Relaxed crystal structures

Ca3Ag2Sn3 (Cmcm), relaxed in r2SCAN:
{"group": "Cmcm", "cell": {"a": 4.716, "b": 11.3, "c": 15.71}, "sites": [["Ca", "4c", 0, 0.1401, 0.25], ["Ca", "8f", 0, 0.411, 0.1102], ["Ag", "8f", 0, 0.2919, 0.6019], ["Sn", "4c", 0, 0.8484, 0.25], ["Sn", "8f", 0, 0.1152, 0.0396]]}

CaAgZn (C2/m), relaxed in r2SCAN:
{"group": "C2/m", "cell": {"a": 10.657, "b": 4.596, "c": 7.346, "beta": 133.28}, "sites": [["Ca", "4i", 0.0513, 0, 0.3045], ["Ag", "4i", 0.3283, 0, 0.2627], ["Zn", "4i", 0.3421, 0, 0.8983]]}

CaHfIr (P4/nmm), relaxed in r2SCAN:
{"group": "P4/nmm", "origin": 2, "cell": {"a": 4.503, "c": 7.227}, "sites": [["Ca", "2c", 0.25, 0.25, 0.3667], ["Hf", "2a", 0.75, 0.25, 0], ["Ir", "2c", 0.25, 0.25, 0.8066]]}

Ca2PbGe2 (P4/mbm), relaxed in r2SCAN:
{"group": "P4/mbm", "cell": {"a": 7.629, "c": 4.386}, "sites": [["Ca", "4g", 0.1782, 0.6782, 0], ["Pb", "2b", 0, 0, 0.5], ["Ge", "4h", 0.3855, 0.8855, 0.5]]}

Ca2Pt2Ag (Immm), relaxed in r2SCAN:
{"group": "Immm", "cell": {"a": 4.488, "b": 5.72, "c": 8.403}, "sites": [["Ca", "4i", 0, 0, 0.2989], ["Pt", "4g", 0, 0.271, 0], ["Ag", "2b", 0, 0.5, 0.5]]}

CaAgZn (Pnma), relaxed in r2SCAN:
{"group": "Pnma", "cell": {"a": 7.365, "b": 4.63, "c": 7.667}, "sites": [["Ca", "4c", 0.0028, 0.25, 0.6984], ["Ag", "4c", 0.3076, 0.25, 0.4106], ["Zn", "4c", 0.1857, 0.25, 0.0838]]}

LiCaZn (C2/m), relaxed in r2SCAN:
{"group": "C2/m", "cell": {"a": 10.703, "b": 4.793, "c": 7.567, "beta": 133.86}, "sites": [["Ca", "4i", 0.0573, 0, 0.3021], ["Li", "4i", 0.3282, 0, 0.2298], ["Zn", "4i", 0.3425, 0, 0.8831]]}
